Relaxed point defects in MgGaAlO4 (P4122)

Each is one defect in a periodic cell, named by the atoms that it adds and removes. Nearby atoms may have rearranged, and its site needn't be the most stable one. Unless it was free, the lattice is the bulk crystal's, which may come from another functional.

One O vacancy (Al16Ga16Mg16O63, charge +2), loosely relaxed in r2SCAN:
111
Lattice="5.7693 5.7693 -8.1072 5.7693 -5.7693 -8.1072 -5.7693 5.7693 -8.1072" pbc="T T T"
Mg 5.781 4.331 -20.266
O 4.242 5.63 -20.279
O 7.299 2.973 -20.146
Ga 3.629 7.201 -19.668
O 2.801 4.257 -18.372
O 5.878 1.532 -18.265
Al 7.212 2.865 -18.249
O 5.904 4.273 -18.218
O 2.8 1.533 -18.127
O 8.571 1.522 -18.122
O 2.743 7.295 -18.099
Ga 4.309 4.318 -17.241
O 4.237 0.1 -16.252
O 1.525 2.802 -16.34
O 7.297 2.793 -16.338
O 4.293 5.921 -16.268
O 1.533 8.569 -16.327
O 1.53 0.107 -16.2
O 7.295 0.106 -16.205
O 10.019 0.126 -16.222
Mg 0.012 1.438 -16.217
Al 2.879 1.433 -16.224
Mg 5.75 1.438 -16.238
Al 8.659 1.429 -16.229
O 1.542 5.879 -16.182
Mg 0.003 7.201 -16.196
Al 2.892 7.201 -16.197
O 4.232 2.811 -16.104
Ga 1.463 4.298 -15.2
Ga 7.229 4.298 -15.206
O 2.951 1.531 -14.313
O 8.735 1.521 -14.29
O 2.977 7.296 -14.307
Mg 4.307 -0.005 -14.204
Mg 10.119 -0.019 -14.222
O -0.114 1.531 -14.163
O 5.61 1.527 -14.207
Al 4.311 2.891 -14.204
O -0.106 4.231 -14.198
O 5.66 4.233 -14.207
Mg -1.422 5.768 -14.178
Mg 4.332 5.768 -14.179
O -0.112 7.296 -14.167
Al -1.425 8.648 -14.184
O -0.108 10.003 -14.205
O 2.966 -1.524 -14.057
O 2.968 4.245 -14.063
Ga 7.151 1.473 -13.26
Ga 1.455 1.46 -13.165
Ga 1.463 7.226 -13.171
O 4.246 -2.787 -12.276
O -1.539 2.975 -12.307
O 4.24 2.978 -12.284
O -1.524 8.735 -12.284
Al 8.654 -1.479 -12.167
Al 2.897 -1.444 -12.162
Mg 5.772 -1.42 -12.155
O 7.366 -0.039 -12.159
Mg 0.009 4.299 -12.153
Mg 5.773 4.339 -12.165
Al 2.909 4.374 -12.179
O 1.525 5.641 -12.171
O 4.251 5.667 -12.157
O 1.522 -0.089 -12.116
O 4.238 -0.102 -12.144
O -1.512 5.643 -12.13
O 7.295 -2.78 -12.034
O 1.531 2.939 -11.964
O 7.343 2.918 -12.037
Ga 4.301 1.467 -11.16
Ga -1.465 7.228 -11.149
O 2.841 -1.571 -10.258
O -2.965 4.225 -10.266
O 2.878 4.324 -10.252
O 5.883 -4.238 -10.156
Al 7.202 -2.887 -10.129
O 5.885 -1.531 -10.12
Mg 1.576 -0.112 -10.099
Mg 7.162 -0.017 -10.09
O 5.85 1.539 -10.135
Al 7.168 2.901 -10.102
Al 1.654 3.05 -10.091
O 0.139 4.114 -10.102
O 5.895 4.246 -10.126
Mg -4.324 5.777 -10.131
Mg 1.431 5.799 -10.146
O 2.736 1.539 -10.009
Ga 4.332 -1.48 -9.113
Ga -1.469 4.285 -9.123
Ga 4.37 4.335 -9.088
O 1.506 2.778 -8.258
O 1.505 0.129 -8.116
O 4.229 0.106 -8.131
Al 2.897 1.42 -8.082
O 4.244 -2.979 -7.985
O -1.495 2.776 -7.986
O 4.229 2.801 -7.992
Mg 0.033 1.445 -7.915
Ga -4.302 4.31 -7.089
Ga 1.454 4.317 -7.083
O 2.962 1.522 -6.199
Al 4.347 -2.871 -6.117
O -0.109 4.248 -6.089
O 2.968 -1.519 -5.968
O -0.111 1.535 -5.99
Al -1.441 2.889 -6.049
O 2.963 4.231 -5.965
Ga 1.478 1.466 -5.028
Al 2.885 -1.397 -4.061
O 1.536 -0.119 -4.064
Ga -1.457 1.466 -3.044

One O vacancy (Al16Ga16Mg16O63, charge +1, atomic moments summing to 0.5 μB), loosely relaxed in r2SCAN:
111
Lattice="5.7693 5.7693 -8.1072 5.7693 -5.7693 -8.1072 -5.7693 5.7693 -8.1072" pbc="T T T"
Mg 5.76 4.33 -20.274
O 4.225 5.644 -20.272
O 7.288 2.972 -20.15
Ga 4.248 7.217 -19.282
O 2.797 4.243 -18.368
O 5.872 1.533 -18.262
Al 7.201 2.873 -18.248
O 5.887 4.259 -18.225
O 2.799 1.53 -18.119
O 8.568 1.528 -18.122
O 2.769 7.294 -18.119
Ga 4.3 4.303 -17.235
O 1.528 2.797 -16.339
O 7.293 2.799 -16.344
O 4.266 5.902 -16.258
O 1.525 8.568 -16.339
O 1.532 0.111 -16.198
O 4.244 0.104 -16.24
O 7.294 0.104 -16.212
O 10.014 0.123 -16.222
Mg 0.006 1.438 -16.213
Al 2.884 1.431 -16.217
Mg 5.765 1.437 -16.214
Al 8.654 1.432 -16.22
O 1.532 5.876 -16.199
Al 2.876 7.2 -16.22
O 4.24 2.801 -16.094
Ga 1.457 4.3 -15.206
Ga 7.225 4.296 -15.201
Ga 1.459 10.075 -15.205
O 2.965 1.528 -14.308
O 8.732 1.528 -14.318
O 2.965 7.296 -14.317
Mg 4.331 0.002 -14.192
Mg 10.1 0.002 -14.193
O -0.108 1.532 -14.165
O 5.655 1.532 -14.17
Al 4.336 2.883 -14.192
O -0.111 4.234 -14.205
O 5.652 4.246 -14.211
Mg -1.435 5.765 -14.185
Mg 4.324 5.769 -14.186
O -0.119 7.297 -14.177
Al -1.436 8.652 -14.189
O -0.117 10.006 -14.213
O 2.963 -1.525 -14.064
O 2.965 4.241 -14.066
Ga 1.461 1.462 -13.172
Ga 7.23 1.464 -13.173
Ga 1.454 7.229 -13.179
O 4.235 -2.794 -12.283
O -1.538 2.97 -12.295
O 4.232 2.98 -12.283
O -1.536 8.735 -12.29
Al 2.883 -1.442 -12.167
Mg 5.762 -1.435 -12.159
Al 8.64 -1.44 -12.165
O 7.291 -0.114 -12.182
Mg -0.004 4.314 -12.164
Mg 5.771 4.342 -12.164
Al 2.9 4.367 -12.181
O 1.523 5.649 -12.177
O 4.243 5.668 -12.156
O 1.514 -0.098 -12.142
O 4.224 -0.11 -12.144
O -1.523 5.649 -12.138
O 7.292 -2.796 -12.035
O 1.526 2.951 -11.985
O 7.291 2.974 -12.039
Ga 4.305 1.464 -11.166
Ga -1.473 7.23 -11.152
O 2.817 -1.552 -10.262
O -2.965 4.237 -10.259
O 2.859 4.309 -10.256
O 5.877 -4.24 -10.152
O 5.859 1.533 -10.151
Al 7.199 -2.886 -10.133
O 5.881 -1.532 -10.118
Mg 1.515 -0.076 -10.121
Mg 7.191 -0.004 -10.137
Al 7.193 2.889 -10.137
Al 1.608 3.026 -10.106
O 0.132 4.156 -10.109
O 5.891 4.246 -10.119
Mg 1.427 5.797 -10.146
O 2.74 1.538 -10.022
Ga 4.32 -1.478 -9.12
Ga -1.47 4.295 -9.12
Ga 4.357 4.33 -9.093
O 1.499 2.782 -8.261
O 1.502 0.123 -8.119
O 4.222 0.109 -8.137
Al 2.885 1.42 -8.097
Mg 5.767 1.43 -8.11
O 4.243 -2.974 -7.984
Mg 0.01 1.438 -7.979
O -1.511 2.78 -7.992
O 4.223 2.796 -7.997
Ga 1.45 4.319 -7.085
O 2.954 1.523 -6.211
Al 4.334 -2.887 -6.089
Al -1.447 2.885 -6.065
O -0.121 4.234 -6.102
O 2.964 -1.523 -5.966
O -0.117 1.531 -6.022
O 2.96 4.234 -5.969
Ga 1.467 1.462 -5.041
Al 2.88 -1.43 -4.055
O 1.535 -0.113 -4.065
Ga -1.461 1.466 -3.043
Mg 1.442 0.005 -2.026

One Mg vacancy (Al16Ga16Mg15O64, charge -1, atomic moments summing to 0.9 μB), relaxed in r2SCAN:
111
Lattice="5.7693 5.7693 -8.1072 5.7693 -5.7693 -8.1072 -5.7693 5.7693 -8.1072" pbc="T T T"
Mg 4.419 5.801 -22.354
Al 2.891 4.342 -20.273
Mg 5.768 4.338 -20.268
O 4.242 5.651 -20.258
O 7.291 2.967 -20.148
O 2.801 4.243 -18.375
O 5.869 1.527 -18.26
Al 7.195 2.883 -18.241
O 5.875 4.238 -18.224
O 2.782 1.519 -18.108
O 8.559 1.531 -18.132
O 2.807 7.295 -18.124
Ga 4.291 4.296 -17.23
O 1.592 2.851 -16.353
O 9.929 0.048 -16.253
O 7.282 2.799 -16.344
O 1.525 8.551 -16.339
O 1.61 0.046 -16.179
O 4.229 0.111 -16.229
O 7.315 0.11 -16.201
Mg 5.77 1.441 -16.215
Al 2.817 1.467 -16.193
Al 8.72 1.474 -16.236
O 1.532 5.879 -16.197
O 4.241 5.877 -16.231
Al 2.883 7.19 -16.218
O 4.256 2.797 -16.086
Ga 1.455 4.284 -15.208
Ga 1.466 10.046 -15.185
O 2.98 1.53 -14.298
O 8.757 1.519 -14.323
O 2.965 7.294 -14.31
Mg 4.335 0.002 -14.19
O 5.67 1.527 -14.171
Al -1.376 2.861 -14.23
Al 4.343 2.883 -14.189
O 5.663 4.239 -14.206
O -0.105 4.255 -14.197
Mg 4.331 5.764 -14.189
O -0.114 7.291 -14.171
Al -1.433 8.648 -14.183
O -0.103 9.988 -14.201
O 2.971 4.239 -14.061
O -0.119 1.54 -14.022
Ga 1.471 1.464 -13.167
Ga 7.26 1.462 -13.189
Ga 1.457 7.225 -13.171
O -1.54 2.989 -12.273
O 4.247 2.967 -12.282
O -1.524 8.736 -12.283
Al 2.888 -1.435 -12.158
Mg 5.777 -1.44 -12.161
O 1.544 -0.12 -12.172
O 7.303 -0.108 -12.186
Mg -0.007 4.329 -12.161
Al 2.881 4.334 -12.166
Mg 5.771 4.337 -12.162
O 4.226 5.649 -12.151
O 1.524 5.655 -12.173
O 4.246 -0.114 -12.149
O -1.533 5.662 -12.137
O 7.309 -2.782 -12.049
O 1.537 2.978 -12.027
O 7.293 2.966 -12.04
Ga -1.456 1.465 -11.176
Ga 4.312 1.456 -11.152
Ga 4.296 7.233 -11.158
Ga -1.491 7.232 -11.134
O 2.798 -1.529 -10.262
O 2.792 4.235 -10.262
O 0.112 1.528 -10.155
O 5.883 1.522 -10.152
O -2.99 4.247 -10.249
Al 7.147 -2.908 -10.092
O 5.875 -1.516 -10.125
Mg 1.438 -0.005 -10.135
Mg 7.212 -0.009 -10.137
Al 1.43 2.882 -10.136
Al 7.203 2.878 -10.14
O 0.106 4.239 -10.109
O 5.872 4.219 -10.122
Mg 1.435 5.772 -10.133
O 2.804 1.525 -10.013
Ga 4.314 -1.485 -9.114
Ga -1.48 4.306 -9.124
Ga 4.304 4.275 -9.139
O 1.531 2.795 -8.231
O 1.528 0.108 -8.092
O 4.238 0.11 -8.127
Mg 0 1.431 -8.108
Al 2.886 1.421 -8.105
Mg 5.769 1.418 -8.108
O 4.177 -2.917 -7.969
O -1.531 2.795 -7.984
O 4.244 2.783 -7.984
Ga 1.479 -1.472 -7.092
Ga 1.481 4.305 -7.091
O 2.962 1.526 -6.199
Mg 4.326 -0.008 -6.078
O -0.112 1.528 -6.061
Al -1.431 2.882 -6.08
O -0.105 4.238 -6.106
O -2.791 4.235 -5.953
O 2.991 4.247 -5.967
O 2.968 -1.525 -5.947
Ga 1.456 1.463 -5.04
O -1.536 2.978 -4.188
O 1.526 -0.118 -4.064
Al 2.879 -1.427 -4.049
O 0.117 1.538 -2.192
Mg 1.354 0.029 -1.965

One Ga vacancy (Al16Ga15Mg16O64, charge -3), loosely relaxed in r2SCAN:
111
Lattice="5.7693 5.7693 -8.1072 5.7693 -5.7693 -8.1072 -5.7693 5.7693 -8.1072" pbc="T T T"
Mg 5.767 4.275 -20.268
Al 2.945 4.41 -20.259
O 4.346 5.628 -20.34
O 7.304 2.947 -20.144
O 2.806 4.247 -18.38
O 5.891 1.519 -18.271
Al 7.206 2.876 -18.242
O 5.896 4.211 -18.21
Mg 1.462 5.805 -18.238
Al 1.455 8.617 -18.22
O 2.8 1.53 -18.118
O 8.576 1.523 -18.119
O 2.65 7.31 -18.006
Ga 4.312 4.359 -17.258
O 1.531 2.805 -16.354
O 4.268 0.085 -16.282
O 7.309 2.797 -16.345
O 1.471 8.611 -16.27
O 1.533 0.117 -16.215
O 7.313 0.104 -16.207
O 10.021 0.11 -16.243
Al 2.91 1.437 -16.181
Mg 5.772 1.43 -16.214
Al 8.662 1.432 -16.218
O 4.296 2.841 -16.158
O 4.234 5.886 -16.213
Al 2.856 7.205 -16.247
Mg 0.041 1.44 -16.119
O 1.498 5.853 -16.147
Ga 1.464 4.262 -15.171
Ga 7.213 4.297 -15.196
O 3.117 1.541 -14.422
O 8.71 1.527 -14.343
O 2.967 7.3 -14.31
Mg 4.305 0.036 -14.19
Mg 10.078 -0.022 -14.212
O 5.722 1.531 -14.166
Al 4.312 2.848 -14.208
O 5.65 4.234 -14.203
O -0.126 4.268 -14.236
Mg 4.327 5.767 -14.19
O -0.125 7.289 -14.158
Al -1.439 8.647 -14.186
O -0.128 9.98 -14.218
O -0.221 1.521 -14.101
O 2.974 4.254 -14.065
O 2.962 -1.522 -14.049
Ga 1.467 7.223 -13.188
Ga 7.279 1.466 -13.14
O -1.45 3.006 -12.35
O 4.24 2.978 -12.285
O -1.537 8.715 -12.284
Al 2.824 -1.36 -12.17
Mg 5.769 -1.429 -12.161
O 7.309 -0.123 -12.181
Ga 0.002 1.384 -12.161
Al 2.839 4.266 -12.183
Mg 5.768 4.322 -12.161
Mg -0.001 4.352 -12.16
O 1.533 5.665 -12.179
O 1.421 -0.143 -12.088
O 4.229 -0.123 -12.14
Al -2.842 4.266 -12.139
O -1.535 5.665 -12.142
O 4.234 5.652 -12.143
O 7.297 -2.798 -12.038
O 1.448 3.005 -11.972
O 7.296 2.978 -12.035
Ga 4.258 1.466 -11.182
Ga -1.47 7.222 -11.134
O -2.976 4.254 -10.256
O 2.814 -1.544 -10.248
O 0.219 1.522 -10.22
O 5.814 1.531 -10.155
O 2.819 4.247 -10.249
O 5.876 -4.235 -10.141
Al 7.211 -2.881 -10.136
O 5.892 -1.52 -10.12
Mg 1.458 -0.022 -10.109
Al 1.443 2.892 -10.138
O 5.887 4.234 -10.118
O 0.125 4.267 -10.085
Mg 1.447 5.764 -10.138
O 2.828 1.527 -9.978
Ga 4.326 -1.463 -9.122
Ga -1.466 4.263 -9.15
Ga 4.324 4.297 -9.125
Mg -0.043 1.44 -8.202
O 1.517 2.797 -8.219
O 1.515 0.11 -8.078
O 4.223 0.104 -8.115
Al 2.874 1.432 -8.104
Mg 5.764 1.43 -8.108
O 4.25 -2.972 -7.996
O -1.534 2.803 -7.968
O 4.228 2.797 -7.976
Ga 1.44 4.307 -7.093
Ga -4.314 4.36 -7.063
O 2.96 1.523 -6.202
Al 4.324 -2.877 -6.076
Mg 4.32 -0.005 -6.077
O -0.11 1.534 -6.073
Al -1.444 2.889 -6.079
O -0.125 4.25 -6.093
O 2.949 -1.522 -5.965
O 2.952 4.226 -5.967
Ga 1.453 1.46 -5.057
O -1.53 2.972 -4.176
O 1.534 -0.117 -4.071
Ga -1.456 1.46 -3.05
Mg 1.44 -0.002 -2.023

One Ga vacancy (Al16Ga15Mg16O64, charge -2, atomic moments summing to 0.9 μB), loosely relaxed in r2SCAN:
111
Lattice="5.7693 5.7693 -8.1072 5.7693 -5.7693 -8.1072 -5.7693 5.7693 -8.1072" pbc="T T T"
Mg 5.768 4.275 -20.267
Al 2.94 4.4 -20.263
O 4.343 5.638 -20.335
O 7.301 2.95 -20.141
O 2.806 4.249 -18.378
O 5.888 1.521 -18.268
Al 7.206 2.876 -18.24
O 5.892 4.212 -18.208
O 2.801 1.529 -18.129
O 8.573 1.523 -18.118
O 2.636 7.303 -18
Ga 4.311 4.354 -17.253
O 1.535 2.801 -16.35
O 4.261 0.096 -16.264
O 7.306 2.798 -16.342
O 1.481 8.598 -16.287
O 1.536 0.117 -16.215
O 7.31 0.104 -16.204
O 10.018 0.111 -16.243
Al 2.901 1.436 -16.221
Mg 5.778 1.43 -16.216
Al 8.659 1.432 -16.219
O 1.507 5.864 -16.164
O 4.229 5.888 -16.215
Al 2.864 7.204 -16.206
Mg 0.033 1.438 -16.131
O 4.286 2.828 -16.141
Ga 1.463 4.267 -15.177
Ga 7.222 4.299 -15.198
O 3.132 1.535 -14.429
O 8.708 1.528 -14.34
O 2.966 7.298 -14.302
Mg 4.325 0.007 -14.183
Mg 10.077 -0.021 -14.217
O 5.703 1.532 -14.167
Al 4.338 2.881 -14.2
O 5.658 4.244 -14.202
O -0.123 4.27 -14.239
Mg 4.33 5.769 -14.185
O -0.12 7.29 -14.162
Al -1.439 8.645 -14.189
O -0.125 9.981 -14.22
O 2.96 -1.522 -14.051
O -0.212 1.523 -14.105
O 2.973 4.245 -14.068
Ga 1.461 7.224 -13.178
Ga 7.275 1.465 -13.142
O -1.447 2.999 -12.346
O 4.24 2.976 -12.288
O -1.535 8.72 -12.287
Al 2.828 -1.37 -12.166
Mg 5.768 -1.437 -12.161
O 7.307 -0.121 -12.179
Ga 0.003 1.394 -12.162
Al 2.838 4.272 -12.179
Mg 5.768 4.33 -12.161
Mg -0.001 4.356 -12.16
O 1.532 5.664 -12.178
O 1.424 -0.132 -12.093
O 4.229 -0.122 -12.141
Al -2.84 4.272 -12.143
O -1.534 5.664 -12.143
O 4.232 5.652 -12.144
O 7.299 -2.798 -12.038
O 1.445 2.999 -11.974
O 7.296 2.976 -12.031
Ga 4.26 1.465 -11.181
Ga 4.309 7.228 -11.155
Ga -1.464 7.224 -11.143
O -2.976 4.243 -10.253
O 2.814 4.246 -10.251
O 2.81 -1.541 -10.25
O 0.21 1.524 -10.217
O 5.833 1.532 -10.155
O 5.877 -4.237 -10.143
Al 7.208 -2.885 -10.14
O 5.887 -1.528 -10.119
Mg 1.459 -0.022 -10.104
Mg 7.21 0.007 -10.138
Al 1.444 2.895 -10.134
Al 7.197 2.881 -10.121
O 5.88 4.243 -10.119
O 0.12 4.269 -10.082
Mg 1.446 5.766 -10.137
O 2.829 1.528 -9.981
Ga 4.319 -1.467 -9.12
Ga -1.465 4.269 -9.143
Ga 4.314 4.299 -9.124
Mg -0.034 1.438 -8.19
O 1.52 2.795 -8.22
O 1.519 0.112 -8.078
O 4.228 0.104 -8.118
Al 2.878 1.431 -8.102
Mg 5.76 1.43 -8.106
O 4.247 -2.974 -7.993
O -1.539 2.799 -7.971
O 4.232 2.797 -7.979
Ga 1.448 4.304 -7.094
Ga -4.313 4.356 -7.067
O 2.963 1.523 -6.203
Al 4.323 -2.874 -6.08
Mg 4.321 -0.004 -6.077
O -0.111 1.533 -6.072
Al -1.44 2.886 -6.074
O -0.118 4.24 -6.094
O 2.953 -1.523 -5.963
O 2.957 4.227 -5.965
Ga 1.458 1.458 -5.059
O -1.531 2.971 -4.176
O 1.536 -0.119 -4.07
Mg 1.439 0.001 -2.029

One Al vacancy (Al15Ga16Mg16O64, charge -3), loosely relaxed in r2SCAN:
111
Lattice="5.7693 5.7693 -8.1072 5.7693 -5.7693 -8.1072 -5.7693 5.7693 -8.1072" pbc="T T T"
Mg 4.348 5.766 -22.314
Mg 5.761 4.325 -20.268
O 4.238 5.659 -20.271
O 7.3 2.966 -20.147
Ga 4.303 7.224 -19.268
O 2.81 4.282 -18.39
O 5.89 1.536 -18.297
O 2.755 1.564 -18.327
Al 1.488 2.865 -18.193
Al 7.194 2.882 -18.24
O 5.887 4.249 -18.248
O 8.569 1.53 -18.123
O 2.8 7.284 -18.132
Ga 4.299 4.295 -17.223
O 1.359 2.96 -16.388
Mg 5.638 1.441 -16.258
O 7.302 2.797 -16.346
O 1.528 8.523 -16.343
O 7.306 0.13 -16.205
O 10.001 0.13 -16.228
Mg 0.132 1.441 -16.174
Al 8.654 1.438 -16.217
O 1.529 5.897 -16.198
O 4.241 5.897 -16.235
Al 2.885 7.187 -16.217
O 4.41 2.96 -16.045
Ga 1.47 4.295 -15.209
Ga 7.201 4.287 -15.198
Ga 1.445 10.041 -15.196
Mg 4.221 0.035 -14.313
O 8.738 1.53 -14.31
O 2.969 7.284 -14.301
O 5.655 1.529 -14.174
Al -1.424 2.882 -14.193
Al 4.281 2.865 -14.24
O -0.117 4.249 -14.184
Mg -1.438 5.761 -14.184
Mg 4.342 5.76 -14.186
O -0.109 7.287 -14.171
Al -1.441 8.651 -14.182
O -0.133 9.971 -14.175
O -0.122 1.535 -14.135
O 3.013 1.564 -14.106
O 5.682 4.269 -14.146
O 2.959 4.282 -14.043
Ga 1.489 1.46 -13.186
Ga 7.209 1.471 -13.197
Ga 1.466 7.224 -13.165
O -1.531 2.966 -12.286
O 4.265 3.018 -12.252
O -1.532 8.747 -12.305
Al 2.886 -1.428 -12.168
Mg 5.76 -1.413 -12.184
Al 8.642 -1.43 -12.172
O 1.514 -0.128 -12.167
O 4.229 -0.119 -12.152
O 7.302 -0.093 -12.192
Al -2.886 4.341 -12.157
Mg 0.008 4.325 -12.164
Al 2.896 4.339 -12.154
O -1.513 5.642 -12.158
O 1.531 5.659 -12.161
O 7.274 -2.752 -12.074
Mg 5.779 4.356 -12.142
O 4.236 5.676 -12.133
O 1.532 2.977 -12.02
O 7.301 2.965 -12.043
Ga 4.301 1.472 -11.197
Ga -1.49 7.229 -11.138
O 2.804 -1.532 -10.256
O -2.955 4.202 -10.272
O 5.882 -4.24 -10.152
O 5.855 -1.5 -10.179
O 0.108 1.518 -10.155
O 5.87 1.524 -10.164
O 2.814 4.248 -10.239
Mg 1.437 -0.009 -10.14
Mg 7.197 -0.01 -10.14
Al 1.441 2.881 -10.143
Al 7.201 2.884 -10.138
O 0.133 4.202 -10.15
O 5.891 4.227 -10.133
Mg 1.42 5.767 -10.119
O 2.802 1.523 -10.014
Mg -4.223 5.804 -10.013
Ga 4.337 -1.482 -9.126
Ga -1.446 4.271 -9.13
Ga 4.346 4.335 -9.113
O 1.523 2.797 -8.232
O 1.53 0.106 -8.094
O 4.239 0.106 -8.123
Mg -0.001 1.426 -8.103
Al 2.884 1.429 -8.109
Mg 5.77 1.426 -8.115
O -4.427 5.712 -8.084
O -1.343 5.713 -8.135
O 4.236 -2.973 -7.979
O -1.528 2.753 -7.983
O 4.246 2.797 -7.986
Ga 1.423 4.335 -7.105
O 2.967 1.523 -6.204
O -0.101 1.525 -6.054
Al -1.432 2.884 -6.08
O -0.122 4.227 -6.085
O 2.965 -1.532 -5.963
O 2.955 4.248 -5.979
O -2.814 4.202 -5.946
Ga 1.467 1.471 -5.022
O -1.532 2.965 -4.175
O 1.541 -0.12 -4.065
Ga -1.44 1.471 -3.022

One Al vacancy (Al15Ga16Mg16O64, charge -2, atomic moments summing to 0.9 μB), loosely relaxed in r2SCAN:
111
Lattice="5.7693 5.7693 -8.1072 5.7693 -5.7693 -8.1072 -5.7693 5.7693 -8.1072" pbc="T T T"
Mg 4.343 5.772 -22.309
Mg 5.762 4.328 -20.266
O 4.239 5.66 -20.272
O 7.298 2.966 -20.145
Ga 4.303 7.223 -19.268
O 2.81 4.281 -18.393
O 5.884 1.531 -18.286
O 2.77 1.558 -18.32
Al 1.495 2.867 -18.208
Al 7.193 2.882 -18.238
O 5.882 4.246 -18.241
O 8.572 1.529 -18.119
O 2.8 7.289 -18.13
Ga 4.294 4.303 -17.228
O 1.39 2.949 -16.389
Mg 5.644 1.456 -16.254
O 7.296 2.795 -16.343
O 1.53 8.531 -16.343
O 7.29 0.123 -16.203
O 10.019 0.124 -16.23
Al 8.654 1.44 -16.217
Mg 0.125 1.459 -16.179
O 1.529 5.896 -16.199
O 4.24 5.895 -16.233
Al 2.884 7.183 -16.216
O 4.38 2.949 -16.043
Ga 1.475 4.302 -15.205
Ga 7.205 4.29 -15.197
Ga 1.454 10.007 -15.172
Mg 4.228 0.039 -14.262
O 8.736 1.529 -14.315
O 2.969 7.289 -14.302
O 5.646 1.527 -14.18
Al -1.424 2.883 -14.195
Al 4.275 2.867 -14.223
O -0.113 4.247 -14.19
O 5.674 4.259 -14.157
Mg -1.434 5.762 -14.189
Mg 4.341 5.762 -14.183
O -0.105 7.293 -14.173
Al -1.439 8.65 -14.188
O -0.127 9.984 -14.189
O -0.116 1.531 -14.147
O 2.999 1.557 -14.112
O 2.959 4.281 -14.04
Ga 1.478 1.466 -13.168
Ga 7.206 1.472 -13.199
Ga 1.466 7.223 -13.164
O -1.529 2.966 -12.287
O -1.525 8.752 -12.312
Al 2.884 -1.43 -12.156
Mg 5.762 -1.415 -12.182
Al 8.645 -1.428 -12.174
O 1.512 -0.127 -12.165
O 7.3 -0.095 -12.196
O 4.262 3.012 -12.249
Mg 0.006 4.328 -12.166
Al 2.893 4.341 -12.151
O -1.513 5.643 -12.16
O 1.53 5.66 -12.161
O 7.277 -2.757 -12.076
O 4.23 -0.12 -12.144
Mg 5.776 4.354 -12.143
O 4.239 5.674 -12.13
O 1.525 2.982 -12.014
O 7.298 2.968 -12.044
Ga 4.299 1.469 -11.184
Ga -1.48 7.235 -11.157
O 2.801 -1.534 -10.251
O -2.959 4.21 -10.274
O 5.863 -1.51 -10.169
O 0.105 1.523 -10.152
O 5.871 1.53 -10.162
O 2.808 4.249 -10.239
O 5.892 -4.243 -10.145
Mg 1.434 -0.008 -10.136
Mg 7.196 -0.008 -10.142
Al 1.439 2.88 -10.138
Al 7.201 2.88 -10.142
O 0.127 4.214 -10.137
O 5.902 4.244 -10.111
Mg -4.226 5.811 -10.064
Mg 1.426 5.772 -10.124
O 2.799 1.523 -10.012
Ga -1.454 4.239 -9.152
Ga 4.333 -1.48 -9.128
Ga 4.332 4.322 -9.119
O 1.523 2.796 -8.23
O 1.529 0.105 -8.092
O 4.24 0.105 -8.126
Mg 0.001 1.423 -8.102
Al 2.885 1.425 -8.109
Mg 5.768 1.423 -8.116
O -4.373 5.714 -8.087
O -1.397 5.714 -8.131
O 4.241 -2.975 -7.983
O -1.53 2.761 -7.982
O 4.246 2.796 -7.988
Ga 1.436 4.322 -7.1
O 2.969 1.524 -6.206
O -0.102 1.529 -6.056
Al -1.431 2.879 -6.076
O -0.132 4.242 -6.106
O 2.968 -1.534 -5.967
O 2.961 4.249 -5.98
O -2.811 4.21 -5.944
Ga 1.469 1.469 -5.033
O -1.53 2.968 -4.174
Al 2.885 -1.43 -4.062
O 1.539 -0.121 -4.074
Ga -1.437 1.472 -3.02
